Relaxed point defects in Na6SeS5 (P-62m)

Each is one defect in a periodic cell, named by the atoms that it adds and removes. Nearby atoms may have rearranged, and its site needn't be the most stable one. Unless it was free, the lattice is the bulk crystal's, which may come from another functional.

One S vacancy (Na36S29Se6, charge -2), relaxed in r2SCAN+rVV10:
71
Lattice="0 0 10.2308 11.5998 6.6971 0 0 13.3943 0" pbc="T T T"
Na 6.558 6.695 0.013
Na 2.243 13.374 0.005
Na 10.582 8.577 0.098
Na 10.575 18.16 0.132
S 3.889 2.286 1.139
S 7.829 8.906 1.082
S 3.876 11.1 1.13
S 11.542 11.187 1.087
S 11.534 15.583 1.071
S 7.834 17.851 1.06
Se 3.87 6.692 1.227
Se 7.617 13.367 1.194
Se 0.302 13.411 2
Na 9.015 11.144 2.545
Na 8.987 15.565 2.523
Na 1.259 2.46 2.648
Na 5.268 4.42 2.553
Na 1.18 6.7 2.565
Na 5.257 8.974 2.553
Na 1.204 10.951 2.649
Na 9.163 6.664 2.69
Na 4.856 13.395 2.68
S 10.129 17.55 3.947
S 6.469 6.703 4.05
S 10.188 9.149 4.026
S 6.403 11.193 4.034
S 6.386 15.596 4.039
S 2.601 4.529 4.076
S 2.599 8.892 4.062
S 10.297 13.378 4.07
Na 0.113 13.444 4.951
Na 3.896 2.32 5.14
Na 7.72 8.953 5.122
Na 3.901 11.101 5.118
Na 7.707 13.397 5.147
Na 7.724 17.841 5.119
Na 3.884 6.705 5.152
Na 11.577 11.201 5.185
Na 11.575 15.615 5.17
S 2.811 13.405 5.66
S 10.352 17.945 6.062
S 2.557 4.495 6.233
S 6.415 6.699 6.208
S 2.566 8.906 6.22
S 10.288 8.993 6.169
S 6.461 11.158 6.191
S 10.263 13.428 6.227
S 6.475 15.647 6.195
Na 1.399 1.953 7.4
Na 1.442 11.406 7.362
Na 8.999 6.715 7.56
Na 4.895 13.4 7.562
Na 5.179 4.376 7.709
Na 1.172 6.689 7.712
Na 5.202 9.011 7.702
Na 9.087 11.047 7.706
Na 9.141 15.843 7.681
Se 11.537 20.025 8.555
Se 3.869 6.693 9.029
Se 7.706 13.413 8.981
S 7.716 4.468 9.141
S 7.753 8.933 9.161
S 11.58 11.12 9.167
S 3.868 11.18 9.208
S 3.842 15.589 9.219
S 11.593 15.609 9.152
Na 2.507 4.388 10.212
Na 2.51 8.996 10.205
Na 6.417 11.094 10.221
Na 10.305 13.377 10.194
Na 6.412 15.682 10.214

One interstitial Se atom (Na36S30Se7, charge +2), loosely relaxed in r2SCAN+rVV10:
73
Lattice="0 0 10.2308 11.5998 6.6971 0 0 13.3943 0" pbc="T T T"
Na 6.486 6.7 0.027
Na 6.497 11.131 0.001
Na 10.352 13.413 0.051
S 3.831 11.224 1.031
S 3.788 15.563 1.014
S 7.735 4.48 1.1
S 7.735 8.917 1.102
S 11.591 11.169 1.101
S 11.596 15.648 1.107
Se 3.873 6.698 1.238
Se 0.08 13.422 1.18
Se 7.721 13.404 1.248
Se 2.684 13.414 1.31
Na 1.216 6.713 2.625
Na 9.062 11.121 2.618
Na 9.062 15.686 2.615
Na 1.209 2.457 2.746
Na 5.253 4.499 2.704
Na 8.899 6.699 2.673
Na 5.234 8.918 2.692
Na 1.217 10.974 2.749
Na 5.299 13.392 2.859
S 2.601 4.498 4.064
S 6.441 6.709 4.075
S 2.592 8.919 4.071
S 10.314 8.919 4.06
S 6.474 11.152 4.07
S 10.312 13.405 4.066
S 6.473 15.648 4.069
S 10.316 17.885 4.064
S 2.63 13.405 4.157
Na 11.588 11.2 5.137
Na 7.788 13.4 5.146
Na 11.58 15.609 5.149
Na 3.883 2.275 5.183
Na 7.746 4.486 5.152
Na 3.861 6.708 5.157
Na 7.742 8.925 5.151
Na 3.884 11.129 5.191
Na 0.02 13.4 5.171
S 2.586 4.488 6.218
S 6.421 6.708 6.221
S 2.582 8.916 6.225
S 10.302 8.913 6.211
S 6.47 11.151 6.222
S 10.308 13.401 6.226
S 6.466 15.647 6.221
S 10.301 17.891 6.216
S 2.594 13.392 6.311
Na 5.32 13.394 7.482
Na 1.175 2.457 7.576
Na 5.243 4.504 7.63
Na 5.229 8.922 7.645
Na 1.186 10.953 7.576
Na 1.214 6.715 7.657
Na 8.851 6.717 7.654
Na 9.058 11.122 7.658
Na 9.061 15.687 7.666
Na 2.626 13.409 8.849
Se 3.873 6.708 9.029
Se 11.438 6.709 9.035
Se 7.753 13.403 9.041
S 3.904 2.389 9.17
S 7.722 4.479 9.172
S 7.718 8.934 9.174
S 3.911 11.04 9.179
S 11.576 11.2 9.173
S 11.582 15.619 9.179
Na 2.492 4.535 10.217
Na 2.502 8.89 10.225
Na 10.234 9.063 10.215
Na 6.494 15.67 10.224
Na 10.24 17.756 10.219

One interstitial Se atom (Na36S30Se7, charge -2), loosely relaxed in r2SCAN+rVV10:
73
Lattice="0 0 10.2308 11.5998 6.6971 0 0 13.3943 0" pbc="T T T"
Na 6.539 6.684 0.049
Na 2.546 8.989 0.029
Na 6.403 11.132 0.054
Na 2.169 13.319 0.084
S 3.659 2.149 0.82
S 11.449 11.202 0.917
S 7.616 4.446 1.138
S 0.032 8.881 1.09
S 7.74 8.978 1.088
S 3.891 11.187 1.151
Se 7.739 13.559 1.197
Se 3.862 6.634 1.257
Se 11.449 19.809 1.776
Na 0.63 2.278 2.19
Na 1.171 6.706 2.514
Na 8.969 11.279 2.495
Na 5.066 4.119 2.615
Na 5.215 8.974 2.576
Na 5.169 13.597 2.555
Na 9.234 15.972 2.581
Na 8.92 6.705 2.69
Na 1.311 11.001 2.669
Se 2.838 2.037 3.676
S 10.02 9.224 3.891
S 2.593 4.736 4.007
S 2.926 13.069 4.018
S 10.347 13.453 3.996
S 6.741 15.618 3.979
S 6.433 6.637 4.077
S 2.605 8.885 4.101
S 6.466 11.169 4.084
S 10.459 18.021 4.305
Na 0.225 0.229 4.765
Na 0.03 4.42 4.997
Na 7.701 8.924 5.138
Na 7.812 13.362 5.108
Na 7.816 17.84 5.119
Na 3.97 6.784 5.184
Na 4.04 10.948 5.231
Na 11.594 15.595 5.163
S 10.362 8.861 6.004
S 2.611 4.635 6.127
S 2.675 13.121 6.114
S 10.362 13.261 6.143
Na 3.935 15.594 6.09
S 6.558 15.582 6.121
S 6.523 6.718 6.233
S 6.555 11.146 6.245
S 2.589 8.899 6.259
S 10.17 17.487 6.406
Na 9.17 6.581 7.438
Na 1.154 11.175 7.529
Na 1.275 2.442 7.554
Na 1.212 6.762 7.638
Na 9.137 10.941 7.62
Na 5.399 4.522 7.715
Na 8.984 15.506 7.701
Na 5.213 9.014 7.776
Na 5.048 13.262 7.772
Se 0.108 0.201 8.451
S 3.995 2.332 8.843
S 11.581 11.262 9.014
Se 7.7 13.285 9.007
Se 3.876 6.716 9.053
S 7.699 8.918 9.164
S 3.823 11.163 9.229
S 11.574 15.688 9.174
S 7.838 17.841 9.226
Na 10.488 18.157 10.034
Na 2.507 4.393 10.133
Na 10.312 8.554 10.154
Na 10.322 13.458 10.167
Na 6.356 15.699 10.17

One interstitial Se atom (Na36S30Se7, charge +1, atomic moments summing to 0.6 μB), loosely relaxed in r2SCAN+rVV10:
73
Lattice="0 0 10.2308 11.5998 6.6971 0 0 13.3943 0" pbc="T T T"
Na 6.486 6.701 0.028
Na 10.23 9.018 0.026
Na 6.415 11.151 0.025
Na 10.325 13.403 0.032
Na 6.405 15.66 0.034
Na 10.233 17.781 0.027
S 3.793 2.421 1.007
S 3.808 10.987 1.002
S 7.703 4.466 1.114
S 7.702 8.937 1.113
S 11.571 11.165 1.092
S 11.572 15.635 1.093
Se 3.864 6.706 1.213
Se 11.577 6.701 1.174
Se 3.393 13.401 1.344
Se 7.747 13.403 1.263
Na 1.294 2.284 2.622
Na 1.21 6.705 2.607
Na 8.939 6.703 2.614
Na 5.218 8.927 2.647
Na 1.3 11.13 2.615
Na 9.071 11.097 2.612
Na 9.071 15.71 2.618
Na 5.216 4.476 2.655
Na 5.46 13.401 3.073
S 2.585 4.478 4.028
S 2.583 8.94 4.027
S 10.339 8.903 4.042
S 10.34 17.903 4.043
S 6.44 6.705 4.055
S 6.523 11.114 4.107
S 10.308 13.408 4.059
S 6.518 15.7 4.111
S 2.747 13.402 4.216
Na 3.849 6.718 5.112
Na 7.75 8.9 5.145
Na 11.588 11.17 5.102
Na 11.59 15.64 5.105
Na 3.881 2.276 5.206
Na 7.759 4.514 5.155
Na 3.884 11.127 5.204
Na 0.051 13.4 5.154
Na 7.809 13.413 5.226
S 2.581 4.498 6.185
S 6.398 6.705 6.206
S 2.576 8.921 6.185
S 10.293 8.919 6.196
S 10.336 13.405 6.218
S 10.294 17.89 6.198
S 6.464 11.169 6.256
S 6.466 15.643 6.26
S 2.53 13.404 6.393
Na 1.186 2.434 7.59
Na 5.22 4.475 7.645
Na 1.214 6.708 7.619
Na 1.177 10.985 7.598
Na 5.198 13.408 7.57
Na 8.847 6.722 7.654
Na 5.221 8.929 7.65
Na 9.039 11.108 7.674
Na 9.04 15.699 7.679
Se 3.88 6.707 8.999
Se 11.403 6.705 9.01
Na 2.528 13.408 9.044
S 3.824 2.46 9.135
S 3.828 10.961 9.128
Se 7.692 13.408 9.054
S 7.698 4.459 9.189
S 7.694 8.955 9.187
S 11.524 11.2 9.162
S 11.526 15.607 9.162
Na 2.434 4.596 10.178
Na 2.435 8.829 10.171

One interstitial Se atom (Na36S30Se7, charge -1, atomic moments summing to 0.6 μB), loosely relaxed in r2SCAN+rVV10:
73
Lattice="0 0 10.2308 11.5998 6.6971 0 0 13.3943 0" pbc="T T T"
Na 6.518 6.679 0.041
Na 2.562 8.972 0.034
Na 6.423 11.149 0.051
S 3.638 2.196 0.944
S 0.003 8.922 1.046
S 11.468 11.251 0.959
S 7.741 8.946 1.066
S 3.882 11.18 1.135
S 7.685 17.813 1.083
Se 7.694 13.476 1.216
Se 3.876 6.642 1.26
Se 11.504 19.946 1.455
Na 0.738 2.326 2.146
Na 1.205 6.733 2.527
Na 8.998 11.167 2.537
Na 5.111 4.178 2.647
Na 8.947 6.67 2.592
Na 5.212 8.982 2.564
Na 1.297 11.061 2.568
Na 5.074 13.598 2.635
Na 9.133 15.745 2.554
Se 2.786 2.14 3.787
S 6.449 6.663 4.044
S 10.141 9.023 3.968
S 10.359 13.383 3.99
S 6.697 15.613 4.036
S 10.381 17.885 4.027
S 2.632 4.726 4.088
S 2.595 8.908 4.068
S 6.472 11.186 4.053
S 2.731 13.097 4.096
Na 0.079 0.081 4.957
Na 0.051 4.406 5.043
Na 0.002 8.923 5.096
Na 7.711 8.922 5.105
Na 7.813 13.367 5.12
Na 7.824 17.879 5.078
Na 3.979 6.81 5.179
Na 4.008 10.981 5.185
S 10.325 8.926 6.109
S 10.369 13.341 6.144
Na 4.016 15.602 6.137
S 2.627 4.636 6.205
S 6.51 6.712 6.203
S 2.574 8.902 6.227
S 6.533 11.137 6.213
S 2.673 13.154 6.202
S 6.647 15.626 6.185
S 10.346 17.818 6.181
Na 1.267 2.259 7.571
Na 1.215 6.72 7.633
Na 9.038 6.672 7.559
Na 1.274 11.106 7.611
Na 9.086 11.063 7.611
Na 9.109 15.696 7.63
Na 5.322 4.516 7.713
Na 5.199 8.993 7.732
Na 5.129 13.232 7.754
Se 0.014 0.02 8.683
S 3.919 15.632 8.929
S 11.562 11.165 9.049
Se 7.741 13.394 9.007
Se 3.859 6.7 9.053
S 0.021 8.937 9.125
S 7.694 8.937 9.142
S 3.853 11.151 9.212
S 7.766 17.849 9.161
Na 2.509 4.399 10.132
Na 10.291 8.773 10.081
Na 2.402 13.36 10.217
Na 10.317 13.451 10.172
Na 6.329 15.682 10.184
Na 10.351 17.935 10.156

One interstitial S atom (Na36S31Se6, charge -2), relaxed in r2SCAN+rVV10:
73
Lattice="0 0 10.2308 11.5998 6.6971 0 0 13.3943 0" pbc="T T T"
Na 6.558 6.724 0.002
S 3.813 2.235 0.718
S 3.815 11.211 0.703
S 7.724 8.987 1.036
S 11.558 11.274 1.014
S 11.555 15.55 1.01
S 7.721 17.848 1.04
Na 2.354 13.418 1.053
Se 7.748 13.41 1.114
Se 3.921 6.728 1.215
Se 11.282 6.719 1.5
Na 1.064 2.502 2.481
Na 1.041 10.929 2.486
Na 9.119 15.77 2.547
Na 5.058 4.18 2.575
Na 1.232 6.714 2.567
Na 8.827 6.723 2.647
Na 5.041 9.279 2.588
Na 9.129 11.054 2.55
Na 5.345 13.419 2.644
S 3.012 12.343 3.569
S 3.01 14.45 3.585
S 6.697 11.15 3.932
S 6.685 15.683 3.94
S 2.549 4.557 3.969
S 6.379 6.723 3.991
S 2.534 8.866 3.959
S 10.331 13.419 3.989
S 10.36 8.885 4.167
S 10.353 17.951 4.17
Na 0.483 13.416 4.535
Na 3.899 6.72 5.032
Na 0.022 4.498 5.099
Na 0.022 8.939 5.107
Na 7.797 8.936 5.071
Na 7.744 13.416 5.121
Na 7.797 17.891 5.072
Na 3.792 11.47 5.929
Na 3.789 15.382 5.924
S 2.646 4.526 6.113
S 6.614 6.714 6.131
S 2.651 8.922 6.101
S 6.479 11.145 6.065
S 10.346 13.415 6.144
S 6.479 15.682 6.075
S 10.272 9.142 6.298
S 10.279 17.692 6.302
S 1.951 13.423 6.828
Na 5.408 4.608 7.549
Na 5.416 8.829 7.544
Na 1.282 6.727 7.565
Na 9.468 6.722 7.561
Na 1.241 10.922 7.648
Na 8.929 11.201 7.597
Na 8.931 15.639 7.599
Na 1.23 2.526 7.655
Na 4.105 13.424 8.68
S 3.936 2.73 8.842
S 3.959 10.721 8.823
Se 0.748 13.419 8.93
Se 7.417 13.423 8.921
Se 3.907 6.724 8.996
S 7.915 8.888 9.118
S 11.494 11.252 9.099
S 11.493 15.597 9.095
S 7.901 17.948 9.121
Na 6.407 11.051 10.107
Na 10.223 13.418 10.114
Na 6.402 15.783 10.108
Na 2.502 4.549 10.195
Na 2.508 8.908 10.183
Na 10.433 8.851 10.164
Na 10.425 17.99 10.167

One interstitial S atom (Na36S31Se6, charge -1, atomic moments summing to 0.7 μB), loosely relaxed in r2SCAN+rVV10:
73
Lattice="0 0 10.2308 11.5998 6.6971 0 0 13.3943 0" pbc="T T T"
Na 6.516 6.748 0.027
Na 2.547 4.521 0.077
Na 6.434 15.733 0.065
Na 2.549 13.554 0.534
S 3.84 11.261 0.587
S 7.74 8.99 1.026
S 11.574 11.206 1.045
S 11.536 15.54 0.957
S 7.76 4.498 1.094
S 3.894 2.396 1.232
Se 11.416 6.719 1.238
Se 3.882 6.834 1.235
Se 7.734 13.376 1.188
Na 0.911 10.942 2.377
Na 1.141 2.382 2.53
Na 5.022 9.357 2.541
Na 9.103 11.09 2.547
Na 5.187 4.49 2.65
Na 1.212 6.649 2.561
Na 8.91 6.76 2.573
Na 9.031 15.696 2.57
Na 5.237 13.464 2.673
S 3.008 12.093 3.353
S 2.538 8.737 3.892
S 6.448 6.729 4.039
S 10.305 8.942 4.035
S 6.667 11.209 3.956
S 10.312 13.421 3.996
S 2.627 13.997 3.967
S 10.239 17.89 4.035
S 2.589 4.432 4.106
S 6.457 15.674 4.137
Na 0.028 8.952 5.049
Na 0.076 13.411 5.009
Na 0.011 4.493 5.12
Na 3.927 6.701 5.063
Na 7.747 8.944 5.064
Na 7.753 13.422 5.144
Na 7.746 17.854 5.143
Na 3.911 2.324 5.44
Na 3.79 11.407 5.751
S 2.629 8.934 6.026
S 6.462 11.171 6.095
S 6.554 6.649 6.191
S 10.286 9.023 6.184
S 10.338 13.434 6.151
S 10.33 17.817 6.182
S 2.618 4.604 6.253
S 6.475 15.597 6.294
S 2.173 13.586 6.722
Na 5.364 8.806 7.543
Na 9.211 6.723 7.612
Na 1.275 6.793 7.576
Na 1.338 11.022 7.617
Na 8.993 11.157 7.587
Na 9.038 15.699 7.629
Na 1.322 2.546 7.729
Na 5.262 4.437 7.745
Na 4.806 13.451 7.961
S 4.033 10.839 8.711
Se 0.505 13.446 8.851
Se 3.891 6.669 9.025
Se 7.617 13.461 8.983
S 11.551 15.634 9.043
S 7.873 8.891 9.104
S 11.575 11.261 9.127
S 7.8 4.526 9.17
S 3.888 2.361 9.311
Na 10.381 8.938 10.138
Na 2.539 8.981 10.118
Na 6.441 11.085 10.079
Na 10.275 13.398 10.144
Na 10.361 17.916 10.104

Na in place of one Se atom (Na37S30Se5, charge -3), relaxed in r2SCAN+rVV10:
72
Lattice="0 0 10.2308 11.5998 6.6971 0 0 13.3943 0" pbc="T T T"
Na 2.668 13.441 0.228
Na 10.224 17.799 0.21
S 3.98 2.382 0.969
S 7.523 4.433 1.005
S 0.004 4.465 1.019
S 7.725 8.917 1.019
Se 3.881 6.654 1.18
S 0.121 8.678 1.171
S 4.031 10.924 1.18
Se 7.719 13.421 1.178
Na 11.488 6.91 2.325
Na 1.602 2.563 2.441
Na 8.6 6.582 2.439
Na 1.418 10.957 2.436
Na 4.998 13.418 2.503
Na 9.091 15.786 2.509
Na 5.194 4.368 2.617
Na 9 11.207 2.614
Na 1.303 6.676 2.658
Na 5.177 8.896 2.656
S 2.353 13.478 3.203
S 10.382 18.101 3.202
S 10.273 9.014 3.856
S 6.378 11.158 4.047
S 6.469 15.614 3.958
S 2.65 4.533 4.051
S 6.376 6.657 4.062
S 2.597 8.917 4.061
S 10.353 13.457 4.051
Na 3.558 11.489 4.991
Na 11.477 16.072 4.993
Na 0.044 4.419 5.116
Na 7.763 8.872 5.118
Na 7.719 13.422 5.107
Na 3.559 15.179 5.132
Na 8.274 17.908 5.104
Na 3.87 6.706 5.215
Na 0.284 12.908 5.28
S 10.395 8.794 5.995
S 6.419 15.637 6.098
S 2.587 4.397 6.192
S 6.491 6.683 6.205
S 2.576 8.908 6.201
S 6.53 11.138 6.188
S 10.289 13.314 6.192
S 2.62 13.223 6.76
S 10.4 17.747 6.757
Na 5.223 4.387 7.506
Na 9.105 11.015 7.51
Na 1.156 6.853 7.597
Na 5.075 9.127 7.591
Na 5.067 13.371 7.702
Na 9.068 15.683 7.694
Na 1.286 1.887 7.84
Na 9.302 6.546 7.846
Na 1.142 11.383 8.057
Se 3.835 6.759 8.962
Se 7.779 13.309 8.967
S 3.928 2.337 9.054
S 0.03 4.51 9.088
S 7.649 4.463 9.092
S 7.669 8.921 9.088
S 3.839 11.222 9.277
S 11.565 15.662 9.266
Se 11.506 6.861 9.805
Na 2.578 4.466 10.059
Na 6.439 6.684 10.079
Na 6.44 15.636 10.11
Na 2.564 8.954 10.206
Na 10.18 9.148 10.157
Na 6.42 11.106 10.207
Na 10.367 13.384 10.21

Na in place of one Se atom (Na37S30Se5, charge -2, atomic moments summing to 0.6 μB), relaxed in r2SCAN+rVV10:
72
Lattice="0 0 10.2308 11.5998 6.6971 0 0 13.3943 0" pbc="T T T"
Na 2.698 13.402 0.178
Na 10.24 17.763 0.199
S 3.97 2.34 0.985
S 7.577 4.424 1.012
S 0.012 4.458 1.02
S 7.726 8.916 1.02
S 0.073 8.771 1.113
S 3.963 11.024 1.099
Se 3.878 6.671 1.197
Se 7.73 13.406 1.178
Na 11.522 6.877 2.326
Na 1.604 2.564 2.495
Na 8.599 6.601 2.483
Na 1.42 10.95 2.486
Na 5.027 13.432 2.536
Na 9.078 15.767 2.54
Na 5.197 4.387 2.62
Na 1.266 6.702 2.631
Na 5.162 8.954 2.633
Na 9.025 11.178 2.599
S 2.385 13.464 3.34
S 10.37 18.09 3.309
S 10.299 8.978 3.865
S 6.394 11.176 4.022
S 10.337 13.455 4.029
S 6.46 15.632 3.976
S 2.646 4.55 4.064
S 6.355 6.68 4.066
S 2.584 8.924 4.06
Na 3.63 11.437 5.047
Na 11.479 15.977 5.043
Na 0.032 4.433 5.11
Na 7.752 8.885 5.108
Na 7.724 13.419 5.091
Na 3.638 15.3 5.14
Na 8.136 17.892 5.112
Na 3.855 6.724 5.227
Na 0.195 13 5.296
S 10.377 8.812 6.011
S 6.424 15.636 6.119
S 2.579 4.418 6.206
S 6.486 6.677 6.209
S 2.565 8.95 6.203
S 6.485 11.149 6.167
S 10.298 13.348 6.173
S 2.581 13.304 6.673
S 10.358 17.775 6.681
Na 5.213 4.39 7.53
Na 9.087 11.041 7.522
Na 1.188 6.795 7.581
Na 5.125 9.056 7.577
Na 5.073 13.371 7.669
Na 9.067 15.675 7.678
Na 1.254 1.963 7.83
Na 9.276 6.571 7.838
Na 1.155 11.35 7.98
Se 3.852 6.723 8.979
Se 7.771 13.321 8.968
S 3.917 2.286 9.075
S 0.034 4.484 9.09
S 7.675 4.451 9.101
S 7.699 8.907 9.09
S 3.866 11.15 9.187
S 11.597 15.622 9.2
Se 11.545 6.793 9.804
Na 2.587 4.443 10.091
Na 6.458 6.675 10.095
Na 6.446 15.626 10.119
Na 2.565 8.943 10.193
Na 10.209 9.106 10.171
Na 6.425 11.102 10.2
Na 10.371 13.379 10.201

Na in place of one S atom (Na37S29Se6, charge -1), loosely relaxed in r2SCAN+rVV10:
72
Lattice="0 0 10.2308 11.5998 6.6971 0 0 13.3943 0" pbc="T T T"
Na 2.548 4.356 0.031
Na 2.553 9.029 0.035
Na 6.549 6.696 0.059
Na 10.525 8.608 0.057
Na 10.516 18.156 0.061
S 11.554 11.196 1.008
S 11.55 15.58 1.003
S 7.827 8.913 1.109
Se 7.891 13.375 1.081
S 7.826 17.856 1.103
Se 3.866 6.691 1.263
S 3.948 11.218 1.28
S 3.954 15.557 1.285
Se 0.286 13.395 1.998
Na 9.035 11.147 2.519
Na 5.556 13.394 2.548
Na 9.018 15.595 2.514
Na 5.256 4.427 2.602
Na 1.171 6.697 2.554
Na 5.255 8.964 2.602
Na 1.012 2.583 2.659
Na 9.119 6.68 2.707
Na 0.978 10.811 2.666
Na 2.761 13.381 3.001
S 10.097 9.163 4.016
S 10.29 13.385 4.013
S 10.062 17.586 3.986
S 2.565 4.486 4.101
S 6.421 6.701 4.087
S 2.564 8.922 4.095
S 6.394 11.171 4.095
S 6.382 15.618 4.097
Na 0.001 0.034 5.11
Na 3.833 6.701 5.149
Na 3.905 2.342 5.216
Na 7.668 4.465 5.174
Na 7.671 8.932 5.174
Na 3.909 11.057 5.215
Na 11.545 11.191 5.194
Na 7.734 13.399 5.204
Na 11.539 15.612 5.179
S 2.772 13.397 5.681
S 10.265 8.953 6.147
S 10.287 17.899 6.104
S 6.354 6.698 6.245
S 6.465 11.178 6.248
S 10.276 13.409 6.172
S 2.528 4.488 6.258
S 2.525 8.906 6.251
S 6.469 15.616 6.25
Na 1.334 2.057 7.445
Na 1.347 11.331 7.418
Na 8.931 6.705 7.586
Na 4.899 13.4 7.596
Na 1.217 6.695 7.678
Na 9.109 11.019 7.693
Na 9.13 15.814 7.694
Na 5.179 4.382 7.755
Na 5.181 9.01 7.754
Se 11.494 6.673 8.53
Se 7.731 13.405 8.898
S 0.043 4.405 9.095
Se 3.875 6.693 9.066
S 0.057 8.973 9.09
S 7.744 8.94 9.188
S 7.731 17.856 9.182
S 3.864 11.252 9.353
S 3.852 15.53 9.358
Na 10.423 13.39 10.047
Na 2.166 13.383 10.111
Na 6.461 11.117 10.224
Na 6.462 15.664 10.22

Na in place of one S atom (Na37S29Se6, charge -3, atomic moments summing to 1.2 μB), relaxed in r2SCAN+rVV10:
72
Lattice="0 0 10.2308 11.5998 6.6971 0 0 13.3943 0" pbc="T T T"
Na 2.637 4.543 0.01
Na 2.634 8.847 0.009
Na 6.35 6.696 0.057
Na 10.49 8.655 0.057
Na 10.494 18.144 0.055
S 11.549 11.189 0.987
S 11.555 15.585 0.998
S 7.809 8.905 1.097
S 7.802 17.895 1.105
S 3.957 11.225 1.301
Se 7.922 13.417 1.32
S 3.941 15.559 1.285
Se 3.824 6.697 1.546
Se 0.294 13.379 2.009
Na 8.988 11.199 2.546
Na 1.032 2.589 2.611
Na 5.218 4.456 2.602
Na 1.163 6.688 2.558
Na 5.223 8.927 2.608
Na 1.055 10.785 2.615
Na 5.588 13.396 2.59
Na 9.009 15.632 2.552
Na 9.104 6.706 2.681
Na 2.781 13.384 3.001
S 10.089 9.193 3.977
S 10.304 13.4 4.034
S 10.126 17.627 4.023
S 2.532 4.431 4.108
S 6.524 6.692 4.061
S 2.537 8.943 4.123
S 6.339 11.115 4.061
S 6.356 15.673 4.071
Na 3.843 6.697 5.137
Na 0.004 13.359 5.131
Na 3.901 2.337 5.222
Na 7.683 4.464 5.161
Na 7.679 8.935 5.152
Na 3.902 11.048 5.229
Na 11.553 11.171 5.177
Na 11.557 15.599 5.195
Na 7.76 13.404 5.289
S 2.766 13.389 5.687
S 10.285 8.899 6.101
S 6.401 6.705 6.216
S 6.463 11.146 6.213
S 10.382 13.378 6.195
S 6.446 15.658 6.224
S 10.259 17.823 6.158
S 2.51 4.439 6.264
S 2.504 8.964 6.28
Na 1.344 2.106 7.479
Na 1.332 11.3 7.5
Na 8.896 6.691 7.629
Na 4.941 13.392 7.595
Na 5.191 4.41 7.731
Na 1.272 6.702 7.675
Na 5.182 9.003 7.74
Na 9.105 11.025 7.678
Na 9.086 15.719 7.686
Se 11.489 6.718 8.546
Se 7.68 13.371 8.608
Se 3.902 6.698 8.783
S 0.058 4.435 9.081
S 0.047 8.98 9.092
S 7.726 8.935 9.184
S 7.743 17.844 9.191
S 3.825 11.235 9.38
S 3.84 15.563 9.362
Na 10.263 13.392 10.034
Na 2.187 13.406 10.12
Na 6.535 11.262 10.21
Na 6.535 15.527 10.195

Se in place of one Na atom (Na35S30Se7, charge +1), loosely relaxed in r2SCAN+rVV10:
72
Lattice="0 0 10.2308 11.5998 6.6971 0 0 13.3943 0" pbc="T T T"
Na 6.479 6.659 0.008
Na 2.677 13.597 0.023
Na 6.292 15.767 0.062
S 3.701 2.658 1.027
S 11.521 15.634 1.043
S 7.818 8.843 1.09
S 11.464 11.254 1.05
S 7.745 17.833 1.109
Se 3.847 6.872 1.2
Se 0.116 13.363 1.217
S 4.168 11.13 1.296
Se 7.342 13.257 1.377
Se 4.939 13.154 1.915
Na 1.261 2.378 2.56
Na 5.195 4.517 2.604
Na 1.213 6.723 2.584
Na 9.02 6.66 2.6
Na 5.387 8.844 2.725
Na 9.054 10.979 2.678
Na 1.245 11.059 2.678
Na 9.03 15.71 2.66
S 2.589 4.5 3.988
S 2.642 8.933 4.029
S 2.421 13.396 3.959
S 10.281 13.37 4.012
S 6.502 6.639 4.083
S 10.357 8.889 4.065
S 6.49 15.67 4.062
S 10.328 17.823 4.057
S 6.594 10.966 4.209
Na 3.883 15.595 4.93
Na 3.967 11.229 4.976
Na 0.017 4.457 5.11
Na 3.893 6.692 5.115
Na 0.021 8.89 5.127
Na 7.65 13.366 5.064
Na 11.561 20.062 5.141
Na 7.829 8.804 5.236
Na 7.764 17.844 5.159
S 2.597 4.459 6.143
S 2.598 13.38 6.098
S 6.448 6.654 6.236
S 2.618 8.95 6.185
S 10.376 8.901 6.221
S 10.263 13.378 6.169
S 6.442 15.629 6.212
S 10.336 17.823 6.21
S 6.496 11.122 6.345
Na 1.357 2.297 7.598
Na 5.166 4.412 7.62
Na 1.224 6.697 7.568
Na 5.226 8.926 7.587
Na 1.298 11.132 7.572
Na 9.075 11.063 7.62
Na 5.089 13.474 7.58
Na 8.996 15.701 7.627
Na 8.993 6.633 7.689
Se 3.875 6.776 8.994
Se 0.067 13.394 9.006
S 3.827 2.374 9.14
S 11.53 11.194 9.122
S 11.536 15.664 9.109
S 7.813 8.812 9.158
Se 7.631 13.405 9.215
S 7.723 17.84 9.178
S 3.876 11.185 9.438
Na 2.433 8.939 10.148
Na 6.539 10.918 10.069
Na 10.347 13.439 10.138
Na 2.426 4.672 10.167
Na 10.359 8.943 10.227
Na 10.28 17.863 10.223
